Relaxed structures from a DFT study of Be on Ga's site at the perfect screw dislocation in GaP (F-43m)

They can include metastable forms and reference structures, such as a clean host or a free molecule. Learned potentials proposed many of the starting structures, and made any amorphous part.

Carriers that the clean core traps (288 Ga and 288 P atoms, charge -2), relaxed in r2SCAN:
576
Lattice="20.4179 -18.8984 1.9269 19.8643 18.8984 -1.9277 0 0 15.4207" pbc="T T T"
Ga 28.946 9.83 -0.932
Ga 13.307 6.633 -0.653
P 13.311 8.99 -0.727
P 26.707 9.091 -0.727
Ga 15.537 9.79 -0.575
Ga 24.451 13.037 -0.573
P 17.799 5.885 -0.486
P 24.489 5.935 -0.542
Ga 20.022 6.693 -0.47
P 20.012 9.054 -0.51
Ga 22.237 9.862 -0.547
P 15.537 12.146 -0.541
P 22.227 12.226 -0.487
Ga 17.754 12.958 -0.453
Ga 17.828 3.527 -0.346
P 17.735 15.316 -0.311
Ga 19.942 16.138 -0.281
Ga 39.141 0.383 0.027
P 19.869 18.493 -0.023
Ga 32.462 0.279 0.065
Ga 5.562 0.463 0.1
P 24.712 -3.51 0.36
Ga 13.575 -2.844 0.366
Ga 26.942 -2.685 0.432
P 5.474 2.81 0.371
Ga 34.579 3.473 0.439
Ga 28.894 0.474 0.467
P 32.38 2.647 0.635
Ga 7.698 3.562 0.606
Ga 11.348 -6.055 0.746
P 11.393 -3.735 0.663
P 7.701 5.932 0.706
P 29.234 -6.653 0.794
Ga 30.081 6.673 0.875
P 9.942 9.044 0.938
Ga 9.934 6.68 1.02
P 30.082 9.045 0.95
P 9.089 -6.703 1.076
Ga 31.459 -5.878 1.146
P 31.439 -3.504 1.208
P 27.823 6.01 1.179
Ga 12.185 9.786 1.159
Ga 25.591 9.886 1.236
P 12.237 2.679 1.29
Ga 27.842 3.673 1.255
P 14.442 5.852 1.316
P 25.59 12.254 1.309
Ga 16.668 6.654 1.419
Ga 23.37 6.722 1.39
P 16.662 9.013 1.368
P 23.362 9.087 1.365
Ga 18.885 9.821 1.418
Ga 14.415 12.927 1.379
P 4.556 -3.497 1.521
Ga 33.672 -2.809 1.539
Ga 6.767 -2.661 1.453
P 10.301 -0.552 1.501
P 25.632 2.795 1.528
Ga 14.455 3.492 1.463
P 21.144 5.916 1.465
P 18.877 12.181 1.467
Ga 21.095 12.993 1.465
P 18.949 2.739 1.616
Ga 21.167 3.553 1.599
P 21.065 15.352 1.617
Ga 12.439 0.354 1.841
Ga 25.591 0.417 1.824
P 33.627 -0.465 1.949
P 16.818 -0.436 1.941
P 23.401 -0.379 1.908
Ga 2.193 0.422 1.93
Ga 19.025 0.384 1.886
P 6.686 -0.322 2.006
Ga 35.823 0.355 1.976
P 19.22 -16.157 2.21
Ga 21.432 -15.337 2.221
P 21.338 -3.546 2.193
Ga 16.886 -2.793 2.183
Ga 23.557 -2.725 2.225
P 19.148 -6.715 2.346
Ga 21.372 -5.904 2.346
P 14.672 -3.606 2.312
P 35.743 2.709 2.313
Ga 4.358 3.589 2.311
P 21.415 -12.976 2.353
Ga 16.934 -12.249 2.403
Ga 23.636 -12.168 2.422
P 16.933 -9.884 2.45
P 23.638 -9.805 2.447
Ga 19.156 -9.077 2.397
Ga 14.682 -5.967 2.443
P 14.714 -13.052 2.506
P 25.871 -6.631 2.498
P 28.132 -3.463 2.502
Ga 10.196 -2.8 2.5
Ga 25.865 -8.99 2.573
P 8.823 2.887 2.62
Ga 12.456 -9.113 2.659
P 12.46 -6.754 2.671
Ga 28.114 -5.836 2.665
Ga 31.226 3.507 2.652
P 31.219 5.879 2.747
Ga 8.743 0.566 2.895
Ga 28.951 9.853 2.925
Ga 28.821 0.611 2.962
P 11.08 5.87 3.015
P 32.612 -6.762 3.067
Ga 7.965 -5.862 3.062
Ga 11.077 3.5 3.115
Ga 26.703 6.758 3.142
P 13.31 8.999 3.129
P 26.707 9.117 3.142
P 7.987 -3.483 3.222
Ga 30.358 -2.772 3.191
P 28.961 2.938 3.169
Ga 13.314 6.64 3.204
P 24.482 5.95 3.316
P 20.009 9.048 3.346
Ga 15.538 9.79 3.281
Ga 22.234 9.856 3.309
P 15.536 12.148 3.316
Ga 24.45 13.028 3.277
P 34.829 -3.618 3.439
Ga 24.503 3.585 3.435
P 17.792 5.874 3.37
Ga 20.017 6.686 3.385
P 22.227 12.219 3.367
Ga 17.754 12.958 3.404
Ga 3.409 -2.722 3.507
P 15.589 2.701 3.451
P 22.282 2.778 3.547
Ga 17.814 3.513 3.511
P 17.733 15.316 3.549
Ga 37.034 -2.797 3.563
Ga 19.939 16.139 3.58
P 3.267 -0.376 3.838
P 20.131 -0.409 3.836
P 37 -0.441 3.836
P 26.778 -0.317 3.779
Ga 15.629 0.355 3.812
Ga 22.32 0.421 3.806
P 13.381 -0.459 3.915
Ga 32.587 0.348 3.948
Ga 5.446 0.43 3.92
Ga 39.188 0.384 3.871
P 19.866 18.494 3.857
P 22.562 -16.121 4.126
P 18.005 -3.583 4.124
Ga 20.218 -2.763 4.091
Ga 18.09 -15.38 4.173
P 24.696 -3.495 4.214
Ga 13.525 -2.809 4.22
P 30.431 -0.54 4.244
P 5.485 2.8 4.228
P 18.069 -13.016 4.31
Ga 20.289 -12.206 4.29
P 20.283 -9.843 4.327
P 22.501 -6.672 4.298
Ga 18.03 -5.942 4.268
Ga 26.917 -2.656 4.283
Ga 34.596 3.488 4.299
P 24.759 -12.951 4.355
Ga 15.813 -9.11 4.394
Ga 22.509 -9.033 4.359
P 15.81 -6.749 4.357
Ga 24.729 -5.857 4.382
Ga 13.588 -12.268 4.474
Ga 26.984 -12.16 4.523
P 13.591 -9.907 4.54
P 26.987 -9.804 4.524
P 11.278 -3.508 4.499
P 32.381 2.681 4.479
Ga 7.688 3.675 4.502
Ga 11.3 -5.905 4.594
P 7.683 6.003 4.575
Ga 29.226 -9.052 4.74
P 29.235 -6.695 4.652
Ga 30.07 6.677 4.731
P 9.944 9.044 4.796
P 30.078 9.046 4.802
P 9.081 -6.673 4.938
Ga 9.938 6.686 4.875
Ga 31.498 -6.041 4.982
P 31.539 -3.722 5.036
P 27.822 5.977 5.04
Ga 12.189 9.774 5.033
Ga 27.824 3.618 5.135
Ga 25.579 9.896 5.098
P 12.225 2.632 5.177
P 14.435 5.837 5.176
P 16.66 9.008 5.224
P 23.356 9.086 5.224
P 25.575 12.254 5.172
Ga 14.413 12.922 5.239
Ga 6.786 -2.696 5.283
Ga 14.448 3.469 5.331
P 21.138 5.918 5.323
Ga 16.664 6.646 5.276
Ga 23.362 6.723 5.251
Ga 18.886 9.819 5.275
P 18.88 12.181 5.323
Ga 21.101 12.995 5.32
P 4.563 -3.511 5.37
Ga 33.721 -2.847 5.378
P 25.607 2.812 5.375
Ga 8.715 0.525 5.514
P 18.946 2.739 5.47
Ga 21.163 3.557 5.456
P 21.075 15.356 5.471
P 33.769 -0.497 5.749
P 16.812 -0.443 5.74
Ga 19.008 0.383 5.717
Ga 25.642 0.453 5.65
P 6.578 -0.37 5.795
P 23.434 -0.365 5.755
Ga 2.2 0.421 5.822
Ga 35.922 0.351 5.809
Ga 12.351 0.32 5.912
Ga 16.877 -2.797 6.026
P 19.231 -16.159 6.065
Ga 21.439 -15.342 6.075
P 14.665 -3.613 6.137
P 21.338 -3.541 6.054
Ga 23.555 -2.714 6.087
P 21.418 -12.981 6.208
P 19.149 -6.713 6.206
Ga 21.372 -5.901 6.205
P 35.754 2.697 6.162
Ga 4.356 3.587 6.153
Ga 16.938 -12.245 6.261
Ga 23.639 -12.173 6.278
P 16.934 -9.88 6.31
P 23.632 -9.814 6.302
Ga 19.158 -9.074 6.256
P 25.855 -6.66 6.346
Ga 14.68 -5.973 6.285
P 28.087 -3.518 6.324
P 14.716 -13.043 6.369
Ga 25.862 -9.019 6.423
P 8.819 2.765 6.411
Ga 12.452 -9.114 6.482
P 12.452 -6.752 6.468
Ga 28.091 -5.877 6.511
P 30.414 -0.564 6.549
Ga 31.176 3.49 6.519
Ga 10.196 -2.893 6.569
P 31.202 5.867 6.598
Ga 30.344 -2.899 6.844
Ga 28.945 9.839 6.783
Ga 7.945 -5.873 6.932
P 10.289 -0.567 6.909
Ga 11.039 3.503 6.946
P 11.066 5.868 6.869
P 32.613 -6.782 6.955
P 28.937 2.805 7.006
Ga 26.696 6.764 6.985
P 13.31 8.986 6.992
P 26.7 9.115 6.993
P 7.949 -3.509 7.11
Ga 13.307 6.63 7.062
Ga 15.536 9.787 7.137
Ga 24.452 13.036 7.143
P 17.799 5.885 7.229
P 24.479 5.948 7.172
Ga 20.023 6.693 7.246
P 20.012 9.054 7.205
Ga 22.237 9.863 7.168
P 15.535 12.143 7.173
P 22.228 12.226 7.228
P 34.824 -3.623 7.311
P 15.615 2.707 7.315
Ga 24.501 3.584 7.307
Ga 17.753 12.955 7.259
Ga 37.027 -2.802 7.425
Ga 3.423 -2.716 7.359
P 22.278 2.777 7.403
Ga 17.829 3.527 7.37
P 17.734 15.312 7.404
Ga 19.94 16.135 7.432
P 26.667 -0.39 7.618
Ga 32.473 0.288 7.599
Ga 22.31 0.418 7.647
P 36.968 -0.451 7.725
P 3.352 -0.366 7.705
P 20.104 -0.405 7.688
Ga 15.79 0.365 7.667
Ga 39.154 0.38 7.743
P 19.867 18.49 7.696
P 13.638 -0.485 7.754
Ga 5.565 0.462 7.814
Ga 28.789 0.565 7.831
Ga 20.208 -2.76 7.948
P 22.559 -16.121 7.989
Ga 18.096 -15.379 8.028
P 17.991 -3.577 7.979
Ga 20.29 -12.209 8.144
Ga 18.02 -5.938 8.124
P 24.689 -3.518 8.064
Ga 13.576 -2.842 8.078
P 5.475 2.809 8.084
Ga 34.567 3.452 8.141
P 18.071 -13.018 8.164
P 24.76 -12.952 8.215
P 20.283 -9.848 8.182
Ga 22.507 -9.04 8.215
P 15.796 -6.743 8.214
P 22.496 -6.682 8.154
Ga 24.723 -5.874 8.236
Ga 26.918 -2.712 8.151
Ga 13.572 -12.26 8.332
Ga 15.802 -9.107 8.251
P 32.348 2.619 8.301
Ga 7.699 3.562 8.319
Ga 26.979 -12.145 8.408
P 13.571 -9.887 8.394
P 26.984 -9.794 8.392
P 11.394 -3.732 8.375
P 7.701 5.931 8.419
P 29.225 -6.69 8.503
Ga 11.35 -6.052 8.458
Ga 29.228 -9.047 8.598
Ga 30.079 6.675 8.592
Ga 9.933 6.681 8.734
P 9.94 9.044 8.653
P 30.082 9.045 8.662
P 9.089 -6.696 8.789
Ga 31.462 -5.951 8.819
P 31.462 -3.602 8.841
P 27.822 6.006 8.879
Ga 12.179 9.8 8.874
P 12.237 2.681 9.004
Ga 27.841 3.67 8.957
P 14.44 5.857 9.034
Ga 25.591 9.887 8.962
P 25.591 12.255 9.027
Ga 16.667 6.657 9.133
Ga 23.37 6.724 9.11
P 16.659 9.017 9.083
P 23.362 9.089 9.082
Ga 18.883 9.824 9.132
Ga 14.401 12.941 9.083
P 4.557 -3.498 9.236
Ga 33.669 -2.814 9.221
Ga 6.768 -2.661 9.167
P 10.301 -0.55 9.213
P 25.631 2.792 9.22
Ga 14.454 3.496 9.178
P 21.144 5.916 9.182
P 18.872 12.183 9.182
Ga 21.092 12.994 9.178
P 18.952 2.739 9.333
Ga 21.17 3.553 9.32
P 21.061 15.352 9.332
Ga 25.589 0.414 9.525
P 33.526 -0.478 9.58
P 23.398 -0.381 9.608
Ga 35.752 0.333 9.649
Ga 2.191 0.421 9.646
Ga 12.439 0.356 9.554
Ga 19.027 0.385 9.612
P 16.82 -0.436 9.659
P 6.688 -0.322 9.72
P 19.22 -16.162 9.926
Ga 21.432 -15.34 9.935
P 21.338 -3.548 9.905
Ga 16.887 -2.793 9.898
Ga 23.559 -2.727 9.942
P 14.672 -3.606 10.025
P 35.711 2.688 10.021
Ga 4.357 3.59 10.023
P 21.411 -12.98 10.066
Ga 16.927 -12.26 10.114
Ga 23.633 -12.173 10.134
Ga 19.153 -9.082 10.109
P 19.146 -6.719 10.057
Ga 21.369 -5.906 10.059
P 14.702 -13.068 10.212
P 16.928 -9.892 10.16
P 23.632 -9.812 10.158
P 25.859 -6.647 10.204
Ga 14.682 -5.967 10.156
P 28.119 -3.503 10.168
Ga 10.197 -2.799 10.212
Ga 25.857 -9.001 10.283
Ga 28.94 0.544 10.326
P 8.824 2.889 10.332
Ga 12.456 -9.114 10.372
P 12.46 -6.755 10.382
Ga 28.098 -5.854 10.367
Ga 31.21 3.475 10.37
P 31.219 5.855 10.45
Ga 8.745 0.568 10.608
Ga 28.952 9.845 10.641
Ga 30.364 -2.757 10.725
P 11.079 5.876 10.729
P 32.596 -6.747 10.786
Ga 7.965 -5.862 10.777
P 28.967 2.848 10.817
Ga 11.077 3.505 10.827
P 13.301 9.02 10.849
P 7.989 -3.483 10.935
Ga 13.309 6.657 10.919
Ga 26.721 6.725 10.866
P 26.714 9.093 10.858
P 24.491 5.941 11.028
Ga 15.531 9.804 10.992
Ga 22.233 9.856 11.023
P 15.522 12.162 11.027
Ga 24.449 13.028 10.992
P 34.805 -3.606 11.146
Ga 24.523 3.575 11.147
P 17.792 5.875 11.082
Ga 20.017 6.687 11.099
P 20.008 9.049 11.058
P 22.225 12.219 11.079
Ga 17.743 12.967 11.115
Ga 3.406 -2.723 11.22
P 15.59 2.701 11.164
Ga 17.815 3.514 11.225
Ga 37.012 -2.794 11.269
P 22.299 2.772 11.261
P 17.715 15.326 11.26
Ga 19.925 16.142 11.29
P 26.863 -0.304 11.398
P 36.944 -0.44 11.528
Ga 15.629 0.355 11.527
Ga 22.358 0.414 11.53
P 30.312 -0.677 11.648
P 13.38 -0.459 11.627
P 3.266 -0.376 11.552
P 20.156 -0.407 11.556
Ga 32.425 0.249 11.65
Ga 5.445 0.431 11.632
Ga 39.145 0.38 11.572
P 19.845 18.497 11.557
P 22.562 -16.122 11.84
P 18.011 -3.584 11.836
Ga 20.226 -2.763 11.806
Ga 18.066 -15.393 11.882
P 24.728 -3.486 11.916
Ga 13.524 -2.81 11.932
P 5.486 2.802 11.94
P 18.058 -13.027 12.021
Ga 20.28 -12.211 12.001
P 20.281 -9.847 12.038
P 22.506 -6.67 12.008
Ga 18.031 -5.943 11.98
Ga 26.966 -2.633 11.967
Ga 34.547 3.452 12.016
P 24.76 -12.95 12.067
Ga 15.81 -9.116 12.105
Ga 22.508 -9.032 12.07
P 15.81 -6.753 12.068
Ga 24.737 -5.847 12.09
Ga 13.583 -12.281 12.187
Ga 26.984 -12.155 12.235
P 13.589 -9.918 12.25
P 26.988 -9.799 12.234
P 11.278 -3.511 12.21
P 32.34 2.622 12.195
Ga 7.689 3.68 12.214
Ga 11.3 -5.908 12.306
P 7.685 6.01 12.286
P 29.236 -6.675 12.361
Ga 30.08 6.648 12.447
Ga 29.225 -9.031 12.452
P 30.08 9.025 12.512
P 9.943 9.062 12.507
Ga 9.938 6.7 12.586
P 9.082 -6.679 12.65
Ga 31.489 -5.965 12.7
P 31.496 -3.65 12.719
P 27.85 5.895 12.748
Ga 12.179 9.816 12.751
Ga 25.583 9.885 12.807
P 12.224 2.632 12.887
Ga 27.879 3.503 12.868
P 14.434 5.84 12.883
P 16.658 9.013 12.931
P 23.359 9.08 12.934
P 25.576 12.246 12.881
Ga 6.785 -2.696 12.994
Ga 14.447 3.471 13.04
P 21.142 5.915 13.033
Ga 16.662 6.651 12.985
Ga 23.369 6.714 12.961
Ga 18.883 9.824 12.983
P 18.876 12.185 13.029
Ga 14.403 12.943 12.955
Ga 21.097 12.999 13.028
P 4.562 -3.511 13.083
Ga 33.681 -2.819 13.089
P 25.633 2.794 13.086
Ga 8.715 0.526 13.225
P 18.952 2.738 13.18
Ga 21.173 3.553 13.165
P 21.071 15.36 13.177
Ga 25.767 0.442 13.338
Ga 19.019 0.381 13.428
P 33.688 -0.483 13.488
P 6.578 -0.37 13.506
P 16.819 -0.444 13.45
P 23.52 -0.364 13.468
Ga 35.849 0.334 13.511
Ga 2.184 0.423 13.527
Ga 12.349 0.319 13.622
Ga 16.879 -2.798 13.736
P 19.215 -16.162 13.773
Ga 21.428 -15.344 13.784
P 14.666 -3.615 13.847
P 21.358 -3.538 13.764
Ga 23.584 -2.714 13.791
P 21.415 -12.981 13.917
P 19.152 -6.714 13.917
Ga 21.378 -5.899 13.915
P 35.736 2.69 13.873
Ga 4.354 3.591 13.861
Ga 16.923 -12.258 13.973
Ga 23.638 -12.168 13.988
P 16.93 -9.889 14.021
P 23.638 -9.807 14.012
Ga 19.155 -9.077 13.966
Ga 14.679 -5.976 13.995
P 28.128 -3.459 14.03
P 14.702 -13.067 14.08
Ga 25.868 -9.001 14.132
P 25.871 -6.639 14.055
P 8.82 2.766 14.121
Ga 12.451 -9.123 14.193
P 12.452 -6.759 14.178
Ga 28.107 -5.819 14.215
Ga 10.195 -2.894 14.278
Ga 31.171 3.437 14.255
P 31.204 5.835 14.316
Ga 7.945 -5.877 14.642
Ga 30.378 -2.715 14.565
P 10.287 -0.569 14.618
P 30.501 -0.408 14.564
P 11.066 5.871 14.576
P 32.593 -6.729 14.682
Ga 11.039 3.505 14.655
Ga 26.714 6.73 14.681
P 7.948 -3.512 14.819
P 28.955 2.72 14.807
P 34.804 -3.604 15.025
P 15.615 2.705 15.02
Ga 24.517 3.568 15.017
Ga 37.009 -2.792 15.141
Ga 3.419 -2.713 15.067
P 22.289 2.772 15.111
Ga 22.346 0.412 15.343
P 3.346 -0.363 15.408
P 20.128 -0.404 15.392
P 26.752 -0.363 15.391
P 36.949 -0.439 15.427
Ga 15.789 0.363 15.372
P 13.637 -0.487 15.461
P 22.556 -16.118 15.695
Ga 18.077 -15.384 15.736
P 17.996 -3.576 15.687
Ga 20.215 -2.759 15.652
Ga 18.021 -5.938 15.833
P 18.067 -13.02 15.874
P 24.762 -12.946 15.924
Ga 20.286 -12.209 15.853
P 20.285 -9.847 15.891
Ga 22.51 -9.036 15.925
P 15.797 -6.744 15.923
P 22.505 -6.677 15.864
Ga 24.734 -5.864 15.944
Ga 13.565 -12.272 16.045
Ga 15.799 -9.11 15.961
Ga 26.982 -12.135 16.117
P 13.569 -9.895 16.105
P 26.99 -9.78 16.102
Ga 29.231 -9.02 16.309
